Relaxed crystal structures

Ti2NbHg (P4/mmm), relaxed in r2SCAN:
{"group": "P4/mmm", "cell": {"a": 3.352, "c": 6.442}, "sites": [["Ti", "2g", 0, 0, 0.2329], ["Nb", "1c", 0.5, 0.5, 0], ["Hg", "1d", 0.5, 0.5, 0.5]]}

Ti2NbSb (P4/mmm), relaxed in r2SCAN:
{"group": "P4/mmm", "cell": {"a": 3.483, "c": 5.973}, "sites": [["Ti", "2g", 0, 0, 0.2438], ["Nb", "1c", 0.5, 0.5, 0], ["Sb", "1d", 0.5, 0.5, 0.5]]}

Ti2NbSb (P4/mmm), relaxed in PBEsol:
{"group": "P4/mmm", "cell": {"a": 3.447, "c": 5.919}, "sites": [["Ti", "2g", 0, 0, 0.2429], ["Nb", "1c", 0.5, 0.5, 0], ["Sb", "1d", 0.5, 0.5, 0.5]]}
